Relaxed crystal structures

Ag3F8 (P-1), relaxed in r2SCAN:
{"group": "P-1", "cell": {"a": 5.624, "b": 5.502, "c": 5.415, "alpha": 95.94, "beta": 96.96, "gamma": 89.3}, "sites": [["Ag", "1e", 0.5, 0.5, 0], ["Ag", "1g", 0, 0.5, 0.5], ["Ag", "1f", 0.5, 0, 0.5], ["F", "2i", 0.3665, 0.2761, 0.3386], ["F", "2i", 0.1771, 0.6268, 0.8228], ["F", "2i", 0.5991, 0.8433, 0.1857], ["F", "2i", 0.8536, 0.253, 0.6546]]}

Ag3F8 (P-1), relaxed in HSE06:
{"group": "P-1", "cell": {"a": 5.943, "b": 5.552, "c": 5.579, "alpha": 96.54, "beta": 100.37, "gamma": 89.69}, "sites": [["Ag", "1e", 0.5, 0.5, 0], ["Ag", "1g", 0, 0.5, 0.5], ["Ag", "1f", 0.5, 0, 0.5], ["F", "2i", 0.3655, 0.2648, 0.3422], ["F", "2i", 0.1877, 0.6149, 0.815], ["F", "2i", 0.573, 0.8442, 0.1942], ["F", "2i", 0.8688, 0.2569, 0.6432]]}
